Relaxed crystal structures

Ba2SiO4 (P-3m1), relaxed in PBE:
{"group": "P-3m1", "cell": {"a": 5.944, "c": 8.051}, "sites": [["Ba", "1a", 0, 0, 0], ["Ba", "1b", 0, 0, 0.5], ["Ba", "2d", "1/3", "2/3", 0.7899], ["Si", "2d", "1/3", "2/3", 0.2943], ["O", "2d", "1/3", "2/3", 0.4974], ["O", "6i", 0.1824, 0.8176, 0.2224]]}
